Relaxed structures: Cmc21 Si2N2O(110) on P42/nmc ZrO2(100)

3 cells of Si2N2O(110) on 4 of ZrO2(100), with [1-10] along [001]; the film is strained by −0.3% and −1.1% in the plane and +0.3% along its normal. The learned potential PET-MAD placed the film on the substrate, for up to three pairs of terminations. DFT then relaxed up to 6 Å on each side of the interface, with the rest of the substrate held and the rest of the film rigid, and the same atoms of each slab alone.

The interface (48 N, 112 O, 48 Si and 44 Zr atoms), relaxed in r2SCAN+rVV10:
252
Lattice="0 5.2012 0 -14.3834 0 0 0 0 50.4" pbc="T T F"
O -12.586 0.977 6.685
O -8.991 0.977 6.685
O -5.395 0.977 6.685
O -1.799 0.977 6.685
O -12.586 3.428 6.74
O -8.99 3.428 6.74
O -5.395 3.428 6.74
O -1.799 3.428 6.74
Zr -10.788 2.107 7.024
Zr -7.192 2.107 7.024
Zr -3.596 2.107 7.024
Zr 0 2.107 7.024
Zr -12.585 4.759 8.29
Zr -8.989 4.759 8.29
Zr -5.393 4.759 8.29
Zr -1.797 4.759 8.29
O -14.382 0.749 8.544
O -10.786 0.749 8.544
O -7.19 0.749 8.544
O -3.594 0.749 8.544
O -10.789 3.389 8.577
O -7.193 3.389 8.577
O -3.597 3.389 8.577
O -0.001 3.389 8.577
O -12.588 4.185 10.354
O -8.992 4.185 10.354
O -5.396 4.185 10.354
O -1.8 4.185 10.354
O -12.585 1.598 10.508
O -8.989 1.598 10.508
O -5.393 1.598 10.508
O -1.797 1.598 10.508
Zr -14.381 2.546 10.511
Zr -10.785 2.546 10.511
Zr -7.189 2.546 10.511
Zr -3.593 2.546 10.511
Zr -12.585 0 12.196
Zr -8.99 0 12.196
Zr -5.394 0 12.196
Zr -1.798 0 12.196
O -10.787 1.041 12.196
O -7.192 1.041 12.196
O -3.596 1.041 12.196
O 0 1.041 12.196
O -10.787 3.642 12.196
O -7.192 3.642 12.196
O -3.596 3.642 12.196
O 0 3.642 12.196
O -12.585 1.559 13.994
O -8.99 1.559 13.994
O -5.394 1.559 13.994
O -1.798 1.559 13.994
Zr -10.787 2.601 13.994
Zr -7.192 2.601 13.994
Zr -3.596 2.601 13.994
Zr 0 2.601 13.994
O -12.585 4.16 13.994
O -8.99 4.16 13.994
O -5.394 4.16 13.994
O -1.798 4.16 13.994
Zr -12.585 0 15.792
Zr -8.99 0 15.792
Zr -5.394 0 15.792
Zr -1.798 0 15.792
O -10.787 1.041 15.792
O -7.192 1.041 15.792
O -3.596 1.041 15.792
O 0 1.041 15.792
O -10.787 3.642 15.792
O -7.192 3.642 15.792
O -3.596 3.642 15.792
O 0 3.642 15.792
O -12.585 1.559 17.59
O -8.99 1.559 17.59
O -5.394 1.559 17.59
O -1.798 1.559 17.59
Zr -10.787 2.601 17.59
Zr -7.192 2.601 17.59
Zr -3.596 2.601 17.59
Zr 0 2.601 17.59
O -12.585 4.16 17.59
O -8.99 4.16 17.59
O -5.394 4.16 17.59
O -1.798 4.16 17.59
Zr -12.585 0 19.387
Zr -8.99 0 19.387
Zr -5.394 0 19.387
Zr -1.798 0 19.387
O -10.787 1.041 19.387
O -7.192 1.041 19.387
O -3.596 1.041 19.387
O 0 1.041 19.387
O -10.787 3.642 19.387
O -7.192 3.642 19.387
O -3.596 3.642 19.387
O 0 3.642 19.387
O -12.616 1.49 21.126
Zr -10.826 2.522 21.107
Zr -14.379 2.586 21.149
O -8.986 1.542 21.168
O -5.407 1.61 21.185
O -1.802 1.593 21.21
Zr -7.242 2.602 21.193
Zr -3.595 2.627 21.197
O -12.559 4.077 21.18
O -8.786 4.232 21.15
O -1.955 4.234 21.17
O -5.391 4.187 21.293
O -10.264 3.354 22.825
O -10.857 0.888 22.87
O -3.62 1.047 22.914
O -14.355 1.062 22.909
O -0.302 3.651 22.889
O -7.176 0.998 22.98
Zr -12.669 5.138 22.983
Zr -9.036 5.104 23.033
Zr -5.399 0.038 23.088
Zr -1.771 0.013 23.051
O -7.358 3.617 23.186
O -3.495 3.717 23.179
O -12.509 3.373 23.862
Zr -10.896 2.276 24.533
O -1.781 1.527 24.623
Zr -14.192 2.47 24.618
O -8.977 1.476 24.666
O -5.34 1.552 24.7
Zr -3.51 2.487 24.731
O -12.587 1.081 24.833
Zr -7.186 2.46 24.79
O -5.601 4.102 25.019
O -10.154 4.245 24.965
O -1.134 4.129 25.153
N -13.338 3.566 26.423
N -8.121 3.679 26.47
N -3.531 3.661 26.527
Si -9.724 4.182 26.518
Si -5.126 4.176 26.598
Si -0.458 4.293 26.65
O -0.604 0.656 27.068
O -10.133 0.383 27.183
O -5.454 0.439 27.175
N -10.708 2.943 27.324
N -5.877 3.013 27.638
N -1.149 3.207 27.823
Si -12.384 3.287 27.788
Si -7.521 3.296 27.997
Si -2.824 3.316 28.036
Si -9.934 1.625 28.193
Si -5.147 1.599 28.267
Si -0.363 1.744 28.273
N -3.488 1.822 28.565
N -13.076 1.907 28.578
N -8.28 1.857 28.561
O -12.453 4.488 28.907
O -7.785 4.436 29.126
O -3.148 4.448 29.16
Si -12.327 0.753 29.599
Si -7.554 0.749 29.662
Si -2.757 0.736 29.671
N -5.891 1.142 29.738
N -1.087 1.113 29.713
N -10.673 1.205 29.694
N -13.064 0.858 31.17
N -8.283 0.906 31.205
N -3.477 0.926 31.216
Si -9.948 1.302 31.25
Si -5.144 1.297 31.272
Si -0.343 1.288 31.254
O -10.194 2.806 31.79
O -5.4 2.806 31.79
O -0.606 2.806 31.79
N -10.673 0.195 32.365
N -5.879 0.195 32.365
N -1.084 0.195 32.365
Si -12.337 0.421 32.684
Si -7.543 0.421 32.684
Si -2.748 0.421 32.684
Si -9.938 3.946 32.916
Si -5.143 3.946 32.916
Si -0.349 3.946 32.916
N -13.069 4.172 33.235
N -8.274 4.172 33.235
N -3.48 4.172 33.235
O -12.592 1.561 33.808
O -7.798 1.561 33.808
O -3.003 1.561 33.808
Si -12.336 3.072 34.34
Si -7.542 3.072 34.34
Si -2.747 3.072 34.34
N -10.671 3.456 34.398
N -5.876 3.456 34.398
N -1.082 3.456 34.398
N -13.069 3.231 35.885
N -8.275 3.231 35.885
N -3.48 3.231 35.885
Si -9.939 3.617 35.944
Si -5.145 3.617 35.944
Si -0.35 3.617 35.944
O -10.194 5.129 36.474
O -5.4 5.129 36.474
O -0.606 5.129 36.474
N -10.673 2.518 37.049
N -5.879 2.518 37.049
N -1.084 2.518 37.049
Si -12.337 2.744 37.368
Si -7.543 2.744 37.368
Si -2.748 2.744 37.368
Si -9.938 1.068 37.6
Si -5.143 1.068 37.6
Si -0.349 1.068 37.6
N -13.069 1.293 37.92
N -8.274 1.293 37.92
N -3.48 1.293 37.92
O -12.592 3.884 38.493
O -7.798 3.884 38.493
O -3.003 3.884 38.493
Si -12.331 0.194 39.02
Si -7.537 0.194 39.02
Si -2.742 0.194 39.02
N -10.664 0.562 39.076
N -5.87 0.562 39.076
N -1.075 0.562 39.076
N -13.061 0.381 40.567
N -8.267 0.381 40.567
N -3.472 0.381 40.567
Si -9.938 0.77 40.62
Si -5.144 0.77 40.62
Si -0.349 0.77 40.62
O -10.184 2.311 41.067
O -5.39 2.311 41.067
O -0.595 2.311 41.067
N -10.664 4.883 41.752
N -5.87 4.883 41.752
N -1.075 4.883 41.752
Si -12.339 5.06 42.035
Si -7.544 5.06 42.035
Si -2.75 5.06 42.035
Si -9.968 3.383 42.311
Si -5.173 3.383 42.311
Si -0.379 3.383 42.311
N -13.073 3.596 42.54
N -8.278 3.596 42.54
N -3.484 3.596 42.54
O -12.741 0.963 43.199
O -7.946 0.963 43.199
O -3.152 0.963 43.199
Si -12.146 2.44 43.307
Si -7.352 2.44 43.307
Si -2.558 2.44 43.307
N -10.641 2.798 43.72
N -5.847 2.798 43.72
N -1.052 2.798 43.72

The strained slab of Cmc21 Si2N2O(110) alone (48 N, 24 O and 48 Si atoms), relaxed in r2SCAN+rVV10:
120
Lattice="0 5.2012 0 -14.3834 0 0 0 0 30.24" pbc="T T F"
N -13.02 3.88 6.535
N -8.226 3.88 6.535
N -3.431 3.88 6.535
Si -9.73 4.238 6.94
Si -4.936 4.238 6.94
Si -0.141 4.238 6.94
O -10.325 0.512 7.059
O -5.531 0.512 7.059
O -0.736 0.512 7.059
N -10.657 3.075 7.702
N -5.863 3.075 7.702
N -1.068 3.075 7.702
Si -12.347 3.295 7.943
Si -7.553 3.295 7.943
Si -2.758 3.295 7.943
Si -9.922 1.616 8.222
Si -5.128 1.616 8.222
Si -0.333 1.616 8.222
N -13.042 1.788 8.498
N -8.247 1.788 8.498
N -3.453 1.788 8.498
O -12.549 4.36 9.193
O -7.754 4.36 9.193
O -2.96 4.36 9.193
Si -12.315 0.703 9.636
Si -7.521 0.703 9.636
Si -2.726 0.703 9.636
N -10.642 1.101 9.692
N -5.847 1.102 9.692
N -1.053 1.101 9.692
N -13.041 0.913 11.182
N -8.247 0.913 11.182
N -3.453 0.913 11.182
Si -9.914 1.288 11.243
Si -5.119 1.288 11.243
Si -0.325 1.288 11.243
O -10.174 2.799 11.769
O -5.379 2.799 11.769
O -0.585 2.799 11.769
N -10.652 0.188 12.343
N -5.858 0.188 12.343
N -1.064 0.188 12.343
Si -12.316 0.414 12.662
Si -7.522 0.414 12.662
Si -2.727 0.414 12.662
Si -9.917 3.939 12.895
Si -5.122 3.939 12.895
Si -0.328 3.939 12.895
N -13.048 4.165 13.214
N -8.254 4.165 13.214
N -3.459 4.165 13.214
O -12.571 1.554 13.787
O -7.777 1.554 13.787
O -2.982 1.554 13.787
Si -12.315 3.065 14.318
Si -7.521 3.065 14.318
Si -2.727 3.065 14.318
N -10.65 3.449 14.377
N -5.855 3.449 14.377
N -1.061 3.449 14.377
N -13.048 3.224 15.864
N -8.254 3.224 15.864
N -3.459 3.224 15.864
Si -9.918 3.609 15.923
Si -5.124 3.609 15.923
Si -0.33 3.609 15.923
O -10.174 5.121 16.453
O -5.379 5.121 16.453
O -0.585 5.121 16.453
N -10.652 2.51 17.028
N -5.858 2.51 17.028
N -1.064 2.51 17.028
Si -12.316 2.736 17.347
Si -7.522 2.736 17.347
Si -2.727 2.736 17.347
Si -9.917 1.06 17.579
Si -5.122 1.06 17.579
Si -0.328 1.06 17.579
N -13.048 1.286 17.898
N -8.254 1.286 17.898
N -3.459 1.286 17.898
O -12.571 3.877 18.471
O -7.777 3.877 18.471
O -2.982 3.877 18.471
Si -12.31 0.186 18.999
Si -7.516 0.186 18.999
Si -2.721 0.186 18.999
N -10.643 0.555 19.055
N -5.849 0.555 19.055
N -1.054 0.555 19.055
N -13.04 0.374 20.546
N -8.246 0.374 20.546
N -3.451 0.374 20.546
Si -9.917 0.763 20.599
Si -5.123 0.763 20.599
Si -0.328 0.763 20.599
O -10.163 2.304 21.046
O -5.369 2.304 21.046
O -0.574 2.304 21.046
N -10.644 4.876 21.73
N -5.849 4.876 21.73
N -1.055 4.876 21.73
Si -12.318 5.053 22.014
Si -7.524 5.053 22.014
Si -2.729 5.053 22.014
Si -9.947 3.375 22.29
Si -5.152 3.375 22.29
Si -0.358 3.375 22.29
N -13.052 3.589 22.519
N -8.257 3.589 22.519
N -3.463 3.589 22.519
O -12.72 0.955 23.178
O -7.925 0.955 23.178
O -3.131 0.955 23.178
Si -12.126 2.433 23.286
Si -7.331 2.433 23.286
Si -2.537 2.433 23.286
N -10.621 2.791 23.699
N -5.826 2.791 23.699
N -1.032 2.791 23.699
